Relaxed structures from a DFT study of these cases:
- the reaction Hf* + F* + Hacac(g) → Hf(acac)* + HF(g) at a top Hf atom (originally bonded to 6 F) on HfF4(100)
- the reaction Hf(acac)* + 3 F* → Hf vacancy + HfF3(acac)(g) at a top Hf atom (originally bonded to 6 F) on HfF4(100)
- the reaction Hf* + 4 F* + Sn(acac)2(g) → Hf vacancy + HfF3(acac)(g) + SnF(acac)(g) at a top Hf atom (originally bonded to 6 F) on HfF4(100)
- a top Hf atom (originally bonded to 6 F) carrying 1 acac (the surface has 1 F fewer) on HfF4(100)
- the etch reaction HfF4(s) + Hacac(g) → HfF3(acac)(g) + HF(g) of bulk HfF4 (C2/c)
- the reaction Hf* + 4 F* → Hf vacancy + HfF4(g) at a top Hf atom (originally bonded to 6 F) on HfF4(100)
- the reaction Hf* + F* + Sn(acac)2(g) → Hf(acac)* + SnF(acac)(g) at a top Hf atom (originally bonded to 6 F) on HfF4(100)
- the reaction Hf* + 4 F* + Hacac(g) → Hf vacancy + HfF3(acac)(g) + HF(g) at a top Hf atom (originally bonded to 6 F) on HfF4(100)

They can include metastable forms and reference structures, such as a clean host or a free molecule. Learned potentials proposed many of the starting structures, and made any amorphous part.

A slab (C5F127H7Hf32O2), relaxed in r2SCAN+rVV10 with the first 54 atoms held:
173
Lattice="12.5099 0 0 -3.1301 12.1119 0 0 0 32.5" pbc="T T F"
F 6.862 3.337 6
F -0.847 4.198 6.009
F -0.958 9.393 6
F 3.844 10.254 6.009
F 12.185 1.041 6.611
F 3.534 3.062 6.595
F 4.365 7.097 6.611
F 8.224 9.118 6.595
F 9.27 5.714 6.898
F 1.45 11.769 6.898
F 7.005 0.626 7.086
F -0.815 6.682 7.086
F 9.272 3.13 7.294
F 1.452 9.186 7.294
Hf 7.364 2.529 7.61
Hf 10.753 4.718 7.566
Hf -0.456 8.585 7.61
Hf 2.933 10.774 7.566
F 1.586 2.205 8.095
F 6.276 8.261 8.095
F 4.196 5.037 8.199
F 8.885 11.093 8.199
F 5.468 2.561 8.308
F 10.158 8.617 8.308
F 11.482 2.902 8.389
F 3.661 8.958 8.389
Hf -0.117 1.059 8.47
Hf 3.429 3.119 8.461
Hf 4.573 7.115 8.47
Hf 8.118 9.175 8.461
F 7.421 4.031 8.985
F -0.319 5.206 9.028
F -0.399 10.087 8.985
F 4.371 11.262 9.028
F 1.973 4.347 9.243
F 6.662 10.404 9.243
F 10.512 0.708 9.254
F 3.602 1.217 9.28
F 8.157 1.512 9.276
F 6.129 6.044 9.302
F 2.691 6.764 9.254
F 8.292 7.274 9.28
F 0.337 7.568 9.277
F -1.691 12.1 9.302
F 9.638 5.04 9.384
F 1.818 11.096 9.384
F 0.243 1.979 10.409
F 4.248 3.604 10.396
Hf 7.881 5.522 10.368
Hf 1.084 5.927 10.354
F 4.932 8.034 10.41
F 8.938 9.661 10.396
Hf 0.06 11.578 10.368
Hf 5.774 11.983 10.354
F 7.157 0.31 11.418
F 0.608 4.204 11.446
F 6.287 4.601 11.417
F 2.781 5.402 11.414
F -0.668 6.36 11.408
F -1.537 10.653 11.41
F 7.469 11.457 11.413
F 4.668 0.399 11.499
F 2.287 0.917 11.52
F 9.432 1.509 11.526
F 8.663 3.913 11.465
F 9.351 6.444 11.508
F 6.978 6.979 11.523
F 1.618 7.572 11.511
F 0.841 9.977 11.468
F 5.301 10.259 11.454
F 0.002 0.39 12.345
Hf 0.914 2.275 12.332
F 2.784 3.08 12.35
Hf 4.386 4.428 12.313
Hf 5.603 8.325 12.336
Hf 9.073 10.484 12.308
F 4.691 6.449 12.35
F 7.469 9.141 12.37
F 11.42 2.568 12.711
F 3.603 8.635 12.704
F 9.85 8.627 12.736
F 5.167 2.576 12.751
Hf 5.958 0.712 13.113
F 7.552 2.066 13.116
Hf 9.43 2.87 13.131
F 10.342 4.752 13.08
Hf 10.655 6.769 13.109
F -0.271 8.13 13.072
Hf 1.611 8.923 13.127
F 2.506 10.813 13.076
F 0.892 3.624 13.917
F 5.695 4.778 13.938
F -0.214 5.796 13.942
F 5.579 9.666 13.938
F -2.122 10.815 13.917
F 4.469 11.825 13.937
F 4.009 0.517 13.978
F 9.733 0.981 14.033
F 1.611 1.225 14.026
F 8.092 4.199 14.011
F 3.175 4.895 13.959
F 8.726 6.584 14.008
F 1.913 7.045 14.008
F 0.262 10.224 14.034
F 7.862 10.974 13.97
F 6.293 7.272 14.05
F -1.716 7.522 15.036
F 2.366 9.264 15.048
F 6.07 1.416 15.051
F 10.181 3.193 15.056
Hf 1.443 5.274 15.078
Hf 7.165 5.693 15.104
Hf 6.11 11.32 15.072
Hf -0.671 11.742 15.076
F 2.271 3.642 16.039
F 7.03 9.723 16.018
F 8.311 0.774 16.147
F -0.179 4.433 16.143
F -2.456 12.107 16.121
F 6.765 3.877 16.164
F 8.912 5.194 16.21
F 0.516 6.832 16.175
F -1.101 9.998 16.202
F 4.533 10.462 16.188
F 1.094 11.289 16.187
F 5.434 5.955 16.262
F 2.84 6.072 16.337
F 2.818 1.159 16.405
F 7.55 7.216 16.414
F 7.446 12.108 16.473
Hf 6.88 2.001 16.985
Hf 10.471 4.108 16.981
Hf -0.933 8.069 16.964
Hf 2.627 10.173 16.988
F 11.524 2.278 17.143
F 4.869 2.371 17.103
F 9.566 8.459 17.071
F 3.547 8.334 17.196
F 8.812 2.885 17.29
F 10.895 6.127 17.341
F 0.93 8.995 17.252
F 6.219 0.068 17.373
Hf 12.032 0.438 17.827
Hf 2.88 2.672 17.846
Hf 7.637 8.82 17.845
Hf 4.225 6.516 17.87
F 3.917 4.47 17.963
F 5.817 7.813 18.073
F 8.984 10.568 18.127
F 1.298 1.193 18.372
F 1.45 3.768 18.517
F 6.544 10.231 18.557
F -0.975 8.232 18.842
F 6.846 2.242 18.855
F 10.604 4.052 18.858
F 2.647 10.132 18.869
O 2.59 6.663 19.081
F 8.219 7.94 19.411
F 11.177 0.729 19.471
F 3.616 2.096 19.493
O 5.09 5.96 19.627
H 0.263 5.552 19.879
C 2.285 6.042 20.175
H 0.524 7.162 20.526
C 4.588 5.304 20.623
C 0.864 6.127 20.59
H 5.869 3.658 20.815
C 3.228 5.333 20.92
C 5.555 4.514 21.423
H 6.447 5.11 21.619
H 0.702 5.729 21.588
H 2.888 4.806 21.799
H 5.123 4.148 22.35

A slab (C5F127H7Hf32O2), relaxed in r2SCAN+rVV10 with the first 54 atoms held:
173
Lattice="12.5099 0 0 -3.1301 12.1119 0 0 0 32.5" pbc="T T F"
F 6.862 3.337 6
F -0.847 4.198 6.009
F -0.958 9.393 6
F 3.844 10.254 6.009
F 12.185 1.041 6.611
F 3.534 3.062 6.595
F 4.365 7.097 6.611
F 8.224 9.118 6.595
F 9.27 5.714 6.898
F 1.45 11.769 6.898
F 7.005 0.626 7.086
F -0.815 6.682 7.086
F 9.272 3.13 7.294
F 1.452 9.186 7.294
Hf 7.364 2.529 7.61
Hf 10.753 4.718 7.566
Hf -0.456 8.585 7.61
Hf 2.933 10.774 7.566
F 1.586 2.205 8.095
F 6.276 8.261 8.095
F 4.196 5.037 8.199
F 8.885 11.093 8.199
F 5.468 2.561 8.308
F 10.158 8.617 8.308
F 11.482 2.902 8.389
F 3.661 8.958 8.389
Hf -0.117 1.059 8.47
Hf 3.429 3.119 8.461
Hf 4.573 7.115 8.47
Hf 8.118 9.175 8.461
F 7.421 4.031 8.985
F -0.319 5.206 9.028
F -0.399 10.087 8.985
F 4.371 11.262 9.028
F 1.973 4.347 9.243
F 6.662 10.404 9.243
F 10.512 0.708 9.254
F 3.602 1.217 9.28
F 8.157 1.512 9.276
F 6.129 6.044 9.302
F 2.691 6.764 9.254
F 8.292 7.274 9.28
F 0.337 7.568 9.277
F -1.691 12.1 9.302
F 9.638 5.04 9.384
F 1.818 11.096 9.384
F 0.243 1.979 10.409
F 4.248 3.604 10.396
Hf 7.881 5.522 10.368
Hf 1.084 5.927 10.354
F 4.932 8.034 10.41
F 8.938 9.661 10.396
Hf 0.06 11.578 10.368
Hf 5.774 11.983 10.354
F 7.162 0.301 11.43
F 0.607 4.204 11.449
F 6.287 4.601 11.406
F 2.78 5.403 11.415
F -0.668 6.362 11.406
F -1.538 10.659 11.414
F 7.469 11.459 11.411
F 4.666 0.399 11.5
F 2.29 0.924 11.516
F 9.436 1.512 11.521
F 8.665 3.914 11.47
F 9.356 6.44 11.506
F 6.98 6.982 11.518
F 1.616 7.567 11.521
F 0.833 9.971 11.465
F 5.303 10.258 11.453
F 0.005 0.391 12.347
Hf 0.918 2.275 12.332
Hf 4.388 4.431 12.311
F 4.693 6.451 12.349
Hf 5.603 8.328 12.335
Hf 9.071 10.485 12.313
F 2.786 3.086 12.358
F 7.469 9.144 12.374
F 5.166 2.575 12.734
F 11.423 2.563 12.719
F 3.602 8.633 12.707
F 9.855 8.626 12.733
Hf 5.948 0.716 13.118
F 7.552 2.057 13.111
Hf 9.432 2.864 13.13
F 10.346 4.749 13.089
Hf 10.661 6.766 13.106
F -0.268 8.127 13.083
Hf 1.61 8.926 13.13
F 2.5 10.811 13.057
F 0.901 3.62 13.923
F 5.719 4.773 13.907
F -0.199 5.794 13.932
F 5.565 9.679 13.936
F -2.132 10.816 13.923
F 4.017 0.511 13.992
F 9.704 0.966 14.028
F 1.621 1.223 14.022
F 8.101 4.184 14.014
F 3.186 4.906 13.972
F 8.723 6.587 13.987
F 1.924 7.051 14.032
F 6.31 7.286 14.034
F 0.254 10.229 14.032
F 7.849 10.982 13.97
F 4.42 11.822 13.992
F 6.048 1.481 15.045
F -1.724 7.5 15.038
F 2.366 9.28 15.05
F 10.189 3.168 15.056
Hf 1.445 5.269 15.082
Hf 7.182 5.696 15.086
Hf 6.094 11.32 15.082
Hf -0.678 11.741 15.089
F 2.293 3.648 16.045
F 7.041 9.715 15.996
F 0.668 0.014 16.116
F -0.178 4.422 16.135
F 5.387 5.996 16.126
F 8.288 0.767 16.161
F 6.758 3.924 16.173
F 8.947 5.203 16.17
F 0.511 6.835 16.172
F -1.132 9.983 16.196
F 4.541 10.425 16.233
F 1.061 11.261 16.201
F 2.835 1.167 16.415
F 2.804 6.046 16.416
F 7.533 7.186 16.433
F 7.439 12.102 16.473
Hf 6.854 2.023 16.974
Hf 10.468 4.1 16.978
Hf -0.943 8.059 16.97
Hf 2.616 10.164 16.999
F 4.858 2.492 17.146
F 9.548 8.416 17.077
F 11.508 2.271 17.182
F 3.418 8.273 17.238
F 6.168 0.082 17.308
F 8.78 2.898 17.253
F 10.907 6.11 17.35
F 0.904 9 17.279
Hf 12.024 0.42 17.841
Hf 4.32 6.491 17.806
Hf 7.634 8.845 17.82
Hf 2.833 2.671 17.879
F 5.742 7.997 17.925
F 9.034 10.546 18.101
F 3.731 4.535 18.161
F 1.303 1.119 18.382
F 1.313 3.668 18.487
F 6.62 10.303 18.561
O 5.935 5.637 18.834
F -1.001 8.217 18.845
F 6.875 2.138 18.855
F 10.477 4.055 18.859
F 2.664 10.169 18.881
F 8.088 7.886 19.393
F 11.188 0.69 19.496
F 3.574 2.043 19.498
O 3.689 6.895 19.652
H 8.32 5.341 19.794
C 6.246 5.64 20.076
H 7.42 3.897 20.233
C 7.52 4.968 20.434
C 4.203 6.799 20.845
C 5.434 6.215 21.074
H 7.787 5.119 21.476
H 3.152 8.409 21.705
H 2.401 6.844 21.942
C 3.364 7.361 21.932
H 5.79 6.172 22.092
H 3.839 7.278 22.905

A slab (C5F127H7Hf32O2), relaxed in r2SCAN+rVV10 with the first 54 atoms held:
173
Lattice="12.5099 0 0 -3.1301 12.1119 0 0 0 32.5" pbc="T T F"
F 6.862 3.337 6
F -0.847 4.198 6.009
F -0.958 9.393 6
F 3.844 10.254 6.009
F 12.185 1.041 6.611
F 3.534 3.062 6.595
F 4.365 7.097 6.611
F 8.224 9.118 6.595
F 9.27 5.714 6.898
F 1.45 11.769 6.898
F 7.005 0.626 7.086
F -0.815 6.682 7.086
F 9.272 3.13 7.294
F 1.452 9.186 7.294
Hf 7.364 2.529 7.61
Hf 10.753 4.718 7.566
Hf -0.456 8.585 7.61
Hf 2.933 10.774 7.566
F 1.586 2.205 8.095
F 6.276 8.261 8.095
F 4.196 5.037 8.199
F 8.885 11.093 8.199
F 5.468 2.561 8.308
F 10.158 8.617 8.308
F 11.482 2.902 8.389
F 3.661 8.958 8.389
Hf -0.117 1.059 8.47
Hf 3.429 3.119 8.461
Hf 4.573 7.115 8.47
Hf 8.118 9.175 8.461
F 7.421 4.031 8.985
F -0.319 5.206 9.028
F -0.399 10.087 8.985
F 4.371 11.262 9.028
F 1.973 4.347 9.243
F 6.662 10.404 9.243
F 10.512 0.708 9.254
F 3.602 1.217 9.28
F 8.157 1.512 9.276
F 6.129 6.044 9.302
F 2.691 6.764 9.254
F 8.292 7.274 9.28
F 0.337 7.568 9.277
F -1.691 12.1 9.302
F 9.638 5.04 9.384
F 1.818 11.096 9.384
F 0.243 1.979 10.409
F 4.248 3.604 10.396
Hf 7.881 5.522 10.368
Hf 1.084 5.927 10.354
F 4.932 8.034 10.41
F 8.938 9.661 10.396
Hf 0.06 11.578 10.368
Hf 5.774 11.983 10.354
F 7.158 0.309 11.418
F 0.607 4.204 11.447
F 6.288 4.601 11.417
F 2.781 5.402 11.414
F -0.668 6.36 11.408
F -1.536 10.653 11.41
F 7.468 11.457 11.413
F 4.667 0.399 11.5
F 2.287 0.918 11.52
F 9.432 1.509 11.526
F 8.663 3.912 11.465
F 9.351 6.443 11.507
F 6.979 6.98 11.523
F 1.618 7.572 11.511
F 0.841 9.976 11.466
F 5.302 10.258 11.454
F 0.002 0.39 12.344
Hf 0.914 2.275 12.331
F 2.785 3.08 12.35
Hf 4.386 4.429 12.313
F 4.691 6.449 12.35
Hf 5.604 8.326 12.336
Hf 9.073 10.484 12.308
F 7.47 9.141 12.371
F 5.168 2.577 12.749
F 11.42 2.568 12.712
F 3.604 8.635 12.705
F 9.851 8.627 12.734
Hf 5.958 0.712 13.114
F 7.552 2.066 13.116
Hf 9.43 2.87 13.131
F 10.342 4.752 13.079
Hf 10.655 6.769 13.109
F -0.271 8.13 13.074
Hf 1.611 8.924 13.125
F 2.507 10.813 13.073
F 0.892 3.624 13.918
F 5.694 4.778 13.938
F -0.214 5.796 13.94
F 5.578 9.666 13.938
F -2.124 10.816 13.916
F 4.467 11.825 13.94
F 4.011 0.519 13.978
F 9.732 0.98 14.034
F 1.611 1.225 14.024
F 8.092 4.199 14.01
F 3.174 4.895 13.959
F 8.725 6.585 14.006
F 1.913 7.045 14.007
F 0.261 10.228 14.028
F 7.861 10.975 13.972
F 6.293 7.272 14.05
F -1.717 7.52 15.035
F 2.363 9.267 15.047
F 6.071 1.417 15.051
F 10.181 3.193 15.056
Hf 1.442 5.275 15.075
Hf 7.165 5.693 15.104
Hf 6.11 11.321 15.072
Hf -0.67 11.743 15.075
F 2.269 3.646 16.042
F 7.029 9.722 16.019
F 8.31 0.774 16.149
F -0.18 4.433 16.142
F -2.454 12.107 16.121
F 6.766 3.877 16.164
F 8.915 5.195 16.208
F 0.516 6.832 16.175
F -1.101 9.996 16.197
F 4.533 10.462 16.19
F 1.092 11.288 16.187
F 5.435 5.953 16.264
F 2.841 6.072 16.337
F 2.821 1.164 16.399
F 7.55 7.215 16.414
F 7.445 12.106 16.478
Hf 6.88 2.003 16.987
Hf 10.472 4.108 16.982
Hf -0.933 8.069 16.963
Hf 2.626 10.173 16.987
F 11.522 2.276 17.145
F 4.87 2.375 17.105
F 9.565 8.458 17.068
F 3.541 8.333 17.189
F 8.813 2.886 17.29
F 10.895 6.128 17.343
F 0.928 8.995 17.252
F 6.216 0.068 17.373
Hf 12.036 0.437 17.828
Hf 2.881 2.674 17.847
Hf 7.638 8.821 17.844
Hf 4.224 6.519 17.867
F 3.917 4.473 17.971
F 5.812 7.827 18.062
F 8.99 10.567 18.126
F 1.303 1.191 18.365
F 1.45 3.767 18.522
F 6.555 10.236 18.564
F -0.98 8.24 18.841
F 6.847 2.244 18.855
F 10.604 4.052 18.859
F 2.651 10.128 18.868
O 2.593 6.667 19.081
F 8.212 7.926 19.405
F 11.213 0.733 19.487
F 3.609 2.097 19.496
O 5.101 5.974 19.622
H 0.293 5.492 19.941
C 2.297 6.064 20.189
H 0.501 7.154 20.468
C 4.608 5.35 20.641
C 0.876 6.139 20.605
H 5.817 3.664 20.92
C 3.249 5.381 20.946
C 5.582 4.589 21.46
H 6.511 5.152 21.553
H 0.729 5.807 21.629
H 2.918 4.879 21.843
H 5.186 4.328 22.438

A slab (C5F127H7Hf32O2), relaxed in r2SCAN+rVV10 with the first 54 atoms held:
173
Lattice="12.5099 0 0 -3.1301 12.1119 0 0 0 32.5" pbc="T T F"
F 6.862 3.337 6
F -0.847 4.198 6.009
F -0.958 9.393 6
F 3.844 10.254 6.009
F 12.185 1.041 6.611
F 3.534 3.062 6.595
F 4.365 7.097 6.611
F 8.224 9.118 6.595
F 9.27 5.714 6.898
F 1.45 11.769 6.898
F 7.005 0.626 7.086
F -0.815 6.682 7.086
F 9.272 3.13 7.294
F 1.452 9.186 7.294
Hf 7.364 2.529 7.61
Hf 10.753 4.718 7.566
Hf -0.456 8.585 7.61
Hf 2.933 10.774 7.566
F 1.586 2.205 8.095
F 6.276 8.261 8.095
F 4.196 5.037 8.199
F 8.885 11.093 8.199
F 5.468 2.561 8.308
F 10.158 8.617 8.308
F 11.482 2.902 8.389
F 3.661 8.958 8.389
Hf -0.117 1.059 8.47
Hf 3.429 3.119 8.461
Hf 4.573 7.115 8.47
Hf 8.118 9.175 8.461
F 7.421 4.031 8.985
F -0.319 5.206 9.028
F -0.399 10.087 8.985
F 4.371 11.262 9.028
F 1.973 4.347 9.243
F 6.662 10.404 9.243
F 10.512 0.708 9.254
F 3.602 1.217 9.28
F 8.157 1.512 9.276
F 6.129 6.044 9.302
F 2.691 6.764 9.254
F 8.292 7.274 9.28
F 0.337 7.568 9.277
F -1.691 12.1 9.302
F 9.638 5.04 9.384
F 1.818 11.096 9.384
F 0.243 1.979 10.409
F 4.248 3.604 10.396
Hf 7.881 5.522 10.368
Hf 1.084 5.927 10.354
F 4.932 8.034 10.41
F 8.938 9.661 10.396
Hf 0.06 11.578 10.368
Hf 5.774 11.983 10.354
F 7.154 0.299 11.41
F 6.28 4.6 11.417
F 2.781 5.409 11.421
F -0.663 6.363 11.423
F 5.3 10.257 11.448
F -1.535 10.658 11.397
F 7.47 11.461 11.419
F 4.661 0.381 11.519
F 2.288 0.93 11.501
F 9.444 1.514 11.511
F 8.653 3.915 11.459
F 0.614 4.209 11.463
F 9.351 6.455 11.502
F 6.975 6.974 11.521
F 1.613 7.574 11.512
F 0.841 9.97 11.471
Hf 0.917 2.269 12.331
Hf 4.385 4.425 12.315
Hf 5.608 8.33 12.338
Hf 9.078 10.486 12.308
F 0.002 0.397 12.36
F 2.779 3.093 12.353
F 4.694 6.444 12.367
F 7.476 9.139 12.353
F 5.162 2.568 12.743
F 11.428 2.588 12.706
F 3.604 8.619 12.717
F 9.854 8.626 12.724
Hf 5.975 0.706 13.119
F 7.555 2.067 13.067
Hf 9.43 2.865 13.121
F 10.31 4.758 13.061
Hf 10.635 6.773 13.115
F -0.268 8.113 13.114
Hf 1.61 8.924 13.124
F 2.535 10.8 13.083
F 5.69 4.759 13.936
F 5.598 9.68 13.924
F -2.085 10.81 13.883
F 4.063 0.517 14.025
F 9.754 0.982 14.019
F 1.681 1.23 13.989
F 0.9 3.6 13.96
F 8.064 4.167 14.025
F 3.166 4.88 13.998
F -0.26 5.759 13.957
F 8.701 6.568 14.001
F 1.898 7.013 13.997
F 6.318 7.279 14.037
F 0.286 10.237 14.027
F 7.89 10.941 13.982
F 4.49 11.855 13.955
F 6.125 1.48 15.04
F 10.171 3.214 15.031
F -1.777 7.531 15.043
Hf 1.399 5.275 15.058
Hf 7.151 5.679 15.097
F 2.372 9.223 15.05
Hf 6.159 11.321 15.099
Hf -0.665 11.746 15.095
F 0.646 0.042 15.984
F 5.328 6.079 16.112
F 0.461 6.849 16.127
F 6.97 9.669 16.064
F 4.518 10.495 16.132
F 8.36 0.793 16.179
F 2.288 3.734 16.162
F 6.696 3.935 16.227
F -0.147 4.409 16.203
F 8.894 5.179 16.187
F -1.093 9.981 16.179
F 1.105 11.263 16.195
F 2.828 1.145 16.443
F 2.74 6.105 16.409
F 7.506 12.051 16.445
F 7.502 7.182 16.477
Hf 6.903 2.003 16.976
Hf 10.465 4.064 16.979
Hf -0.972 8.073 16.985
Hf 2.652 10.168 16.955
F 11.337 2.218 17.107
F 4.864 2.333 17.069
F 3.729 8.34 17.128
F 9.554 8.523 17.201
F 6.225 0.062 17.337
F 8.752 2.939 17.326
F 10.859 6.122 17.287
F 0.974 8.959 17.259
Hf 12.191 0.369 17.848
Hf 4.178 6.485 17.791
Hf 2.982 2.702 17.852
Hf 7.509 8.708 17.919
F 1.083 1.965 18.018
F 4.285 4.485 18.026
F 8.361 10.541 18.236
F 5.931 7.088 18.464
F 5.932 9.62 18.505
F -1.858 11.615 18.486
F 6.795 2.186 18.845
F 2.742 10.088 18.835
F 10.661 4.08 18.86
F -0.836 8.073 18.866
O 2.03 4.186 18.975
O 2.984 6.716 19.322
F 3.524 1.795 19.413
F 11.366 0.886 19.476
F 8.215 7.988 19.513
C 1.372 4.39 20.049
H -0.186 2.965 20.142
C 2.053 6.775 20.245
H 1.355 8.753 20.213
C 1.289 5.685 20.601
H 1.359 2.387 20.746
C 0.695 3.254 20.722
C 1.88 8.089 20.905
H 2.848 8.55 21.102
H 0.604 5.823 21.424
H 0.374 3.514 21.727
H 1.294 8.003 21.816
